Relaxed structures from a DFT study of the reaction BH3(g) → BH2* + H* (dissociative adsorption) at the two atoms of one dimer (bare Si and bare Si) on clean Si0.75Ge0.25(001)-2×1, strained to the lattice of Si (−1.0%)

They can include metastable forms and reference structures, such as a clean host or a free molecule. Learned potentials proposed many of the starting structures, and made any amorphous part.

A slab (BGe27H35Si85), relaxed in r2SCAN+rVV10 with the first 64 atoms held:
148
Lattice="15.3748 0 0 0 15.3748 0 0 0 25" pbc="T T F"
H 1.922 0.796 6.033
H 5.766 0.796 6.033
H 9.609 0.796 6.033
H 13.453 0.758 6
H 1.922 3.047 6.033
H 5.766 3.047 6.033
H 9.609 3.047 6.033
H 13.453 3.085 6
H 1.922 4.64 6.033
H 5.766 4.64 6.033
H 9.609 4.602 6
H 13.453 4.602 6
H 1.922 6.891 6.033
H 5.766 6.891 6.033
H 9.609 6.929 6
H 13.453 6.929 6
H 1.922 8.446 6
H 5.766 8.483 6.033
H 9.609 8.483 6.033
H 13.453 8.483 6.033
H 5.766 10.735 6.033
H 9.609 10.735 6.033
H 13.453 10.735 6.033
H 1.922 10.773 6
H 1.922 12.327 6.033
H 5.766 12.327 6.033
H 9.609 12.327 6.033
H 13.453 12.327 6.033
H 1.922 14.579 6.033
H 5.766 14.579 6.033
H 9.609 14.579 6.033
H 13.453 14.579 6.033
Si 1.922 1.922 7.009
Si 5.766 1.922 7.009
Si 9.609 1.922 7.009
Ge 13.453 1.922 7.009
Si 1.922 5.766 7.009
Si 5.766 5.766 7.009
Ge 9.609 5.766 7.009
Ge 13.453 5.766 7.009
Ge 1.922 9.609 7.009
Si 5.766 9.609 7.009
Si 9.609 9.609 7.009
Si 13.453 9.609 7.009
Si 1.922 13.453 7.009
Si 5.766 13.453 7.009
Si 9.609 13.453 7.009
Si 13.453 13.453 7.009
Si 0 1.922 8.391
Ge 3.844 1.922 8.391
Si 7.687 1.922 8.391
Si 11.531 1.922 8.391
Ge 0 5.766 8.391
Si 3.844 5.766 8.391
Si 7.687 5.766 8.391
Si 11.531 5.766 8.391
Si 0 9.609 8.391
Si 3.844 9.609 8.391
Si 7.687 9.609 8.391
Si 11.531 9.609 8.391
Ge 0 13.453 8.391
Ge 3.844 13.453 8.391
Si 7.687 13.453 8.391
Si 11.531 13.453 8.391
Si 7.603 3.846 9.736
Si 11.564 3.84 9.733
Si 7.651 11.53 9.738
Si 11.538 11.533 9.732
Si 7.675 0.002 9.763
Ge 11.584 0 9.797
Si 15.355 0.025 9.777
Si 15.324 3.816 9.774
Si 3.842 3.867 9.771
Si 0.022 7.714 9.767
Si 3.899 7.691 9.754
Ge 7.67 7.684 9.798
Ge 11.568 7.687 9.788
Si 3.843 11.509 9.764
Si 15.35 11.507 9.764
Ge 3.906 15.371 9.841
Ge 9.58 3.832 11.031
Si 1.965 7.696 11.048
Si 9.595 11.527 11.011
Si 1.907 0.009 11.08
Si 9.6 -0.002 11.087
Si 1.889 3.839 11.055
Si 9.63 7.68 11.132
Si 1.904 11.531 11.056
Si 13.424 3.805 11.2
Si 5.726 3.854 11.194
Si 5.756 7.691 11.235
Ge 13.433 11.536 11.224
Ge 5.746 11.552 11.23
Si 13.504 0.008 11.256
Ge 13.522 7.714 11.266
Si 5.838 15.355 11.26
Si 1.905 1.924 12.4
Si 9.587 1.911 12.428
Si 9.599 5.739 12.423
Si 1.911 5.768 12.378
Si 1.926 9.613 12.397
Si 9.605 9.645 12.383
Si 9.583 13.427 12.365
Si 1.92 13.459 12.392
Si 13.406 1.923 12.641
Ge 5.725 1.937 12.651
Ge 13.479 5.711 12.681
Ge 5.74 5.761 12.671
Ge 5.786 9.592 12.715
Si 13.473 9.638 12.707
Si 5.783 13.473 12.689
Si 13.496 13.473 12.652
Si 3.691 1.828 13.944
Si 11.413 1.827 13.93
Si 11.425 5.77 13.935
Si 3.694 5.874 13.942
Si 11.432 9.584 13.912
Si 0.119 9.733 13.949
Si 0.109 13.334 13.932
Si 7.808 13.331 13.931
Si 3.743 13.597 13.91
Ge 11.45 13.558 13.933
Ge 0.045 2.026 13.967
Ge 7.754 2.045 14.033
Si 0.146 5.649 13.96
Ge 7.811 5.654 14.014
Si 3.717 9.463 13.955
Si 7.865 9.756 13.956
Si 2.822 3.853 14.678
Si 0.992 7.696 14.681
Ge 2.871 11.54 14.738
Si 10.483 11.547 14.723
Si 0.978 15.35 14.701
Si 8.689 15.358 14.671
Si 10.521 3.805 14.766
Si 8.526 7.734 14.921
Si 10.877 7.687 15.158
Si 10.905 0.028 15.411
Si 3.203 7.672 15.418
Si 0.573 11.54 15.436
Ge 3.265 0.005 15.537
Si 0.623 3.869 15.462
Si 8.267 11.556 15.458
Ge 8.266 3.846 15.71
H 8.367 7.756 16.526
B 9.739 7.721 16.842
H 9.735 6.68 17.434
H 9.787 8.762 17.431

A slab (BGe27H35Si85), relaxed in r2SCAN+rVV10 with the first 64 atoms held:
148
Lattice="15.3748 0 0 0 15.3748 0 0 0 25" pbc="T T F"
H 1.922 0.796 6.033
H 5.766 0.796 6.033
H 9.609 0.796 6.033
H 13.453 0.758 6
H 1.922 3.047 6.033
H 5.766 3.047 6.033
H 9.609 3.047 6.033
H 13.453 3.085 6
H 1.922 4.64 6.033
H 5.766 4.64 6.033
H 9.609 4.602 6
H 13.453 4.602 6
H 1.922 6.891 6.033
H 5.766 6.891 6.033
H 9.609 6.929 6
H 13.453 6.929 6
H 1.922 8.446 6
H 5.766 8.483 6.033
H 9.609 8.483 6.033
H 13.453 8.483 6.033
H 5.766 10.735 6.033
H 9.609 10.735 6.033
H 13.453 10.735 6.033
H 1.922 10.773 6
H 1.922 12.327 6.033
H 5.766 12.327 6.033
H 9.609 12.327 6.033
H 13.453 12.327 6.033
H 1.922 14.579 6.033
H 5.766 14.579 6.033
H 9.609 14.579 6.033
H 13.453 14.579 6.033
Si 1.922 1.922 7.009
Si 5.766 1.922 7.009
Si 9.609 1.922 7.009
Ge 13.453 1.922 7.009
Si 1.922 5.766 7.009
Si 5.766 5.766 7.009
Ge 9.609 5.766 7.009
Ge 13.453 5.766 7.009
Ge 1.922 9.609 7.009
Si 5.766 9.609 7.009
Si 9.609 9.609 7.009
Si 13.453 9.609 7.009
Si 1.922 13.453 7.009
Si 5.766 13.453 7.009
Si 9.609 13.453 7.009
Si 13.453 13.453 7.009
Si 0 1.922 8.391
Ge 3.844 1.922 8.391
Si 7.687 1.922 8.391
Si 11.531 1.922 8.391
Ge 0 5.766 8.391
Si 3.844 5.766 8.391
Si 7.687 5.766 8.391
Si 11.531 5.766 8.391
Si 0 9.609 8.391
Si 3.844 9.609 8.391
Si 7.687 9.609 8.391
Si 11.531 9.609 8.391
Ge 0 13.453 8.391
Ge 3.844 13.453 8.391
Si 7.687 13.453 8.391
Si 11.531 13.453 8.391
Si 7.604 3.846 9.737
Si 11.564 3.84 9.732
Si 7.653 11.53 9.739
Si 11.537 11.533 9.732
Si 7.675 0.002 9.763
Ge 11.584 0 9.797
Si 15.354 0.026 9.778
Si 15.326 3.815 9.773
Si 3.844 3.867 9.771
Si 0.023 7.714 9.768
Si 3.898 7.691 9.755
Ge 7.663 7.684 9.797
Ge 11.562 7.687 9.788
Si 3.846 11.509 9.765
Si 15.352 11.508 9.762
Ge 3.905 15.371 9.84
Ge 9.582 3.833 11.033
Si 1.965 7.696 11.05
Si 9.596 11.527 11.016
Si 1.907 0.009 11.081
Si 9.601 -0.001 11.087
Si 1.891 3.839 11.054
Si 9.623 7.682 11.131
Si 1.906 11.531 11.054
Si 13.425 3.801 11.196
Si 5.728 3.857 11.196
Si 5.752 7.69 11.238
Ge 5.75 11.547 11.234
Ge 13.435 11.541 11.219
Si 13.502 0.009 11.259
Ge 13.517 7.715 11.262
Si 5.837 15.354 11.26
Si 1.905 1.925 12.399
Si 9.586 1.91 12.429
Si 9.578 5.743 12.422
Si 1.911 5.766 12.378
Si 1.927 9.615 12.396
Si 9.585 9.643 12.387
Si 9.584 13.429 12.367
Si 1.92 13.458 12.391
Ge 5.724 1.937 12.649
Si 13.403 1.924 12.644
Ge 13.489 5.71 12.673
Ge 5.749 5.759 12.677
Ge 5.795 9.59 12.72
Si 13.484 9.642 12.698
Si 5.782 13.472 12.688
Si 13.495 13.473 12.654
Si 3.691 1.829 13.944
Si 11.41 1.827 13.937
Si 11.429 5.726 13.919
Si 3.698 5.872 13.939
Si 11.439 9.632 13.893
Si 0.122 9.736 13.948
Si 0.11 13.331 13.932
Si 7.806 13.334 13.931
Si 3.743 13.595 13.909
Ge 11.45 13.564 13.939
Ge 0.044 2.026 13.967
Ge 7.752 2.042 14.032
Si 0.148 5.646 13.962
Ge 7.815 5.699 14.027
Si 3.72 9.464 13.952
Si 7.868 9.705 13.978
Si 2.823 3.854 14.679
Si 0.991 7.696 14.677
Ge 2.871 11.538 14.74
Si 10.453 11.567 14.726
Si 0.977 15.349 14.699
Si 8.689 15.358 14.674
Si 10.478 3.789 14.768
Si 10.641 7.689 14.9
Si 8.315 7.739 15.177
Si 10.905 0.03 15.419
Si 3.2 7.671 15.41
Si 0.57 11.54 15.442
Si 8.243 11.546 15.442
Ge 3.263 0.004 15.534
Si 0.623 3.867 15.465
Ge 8.232 3.857 15.698
H 10.897 7.707 16.482
B 9.509 7.723 16.834
H 9.521 6.684 17.429
H 9.554 8.764 17.426
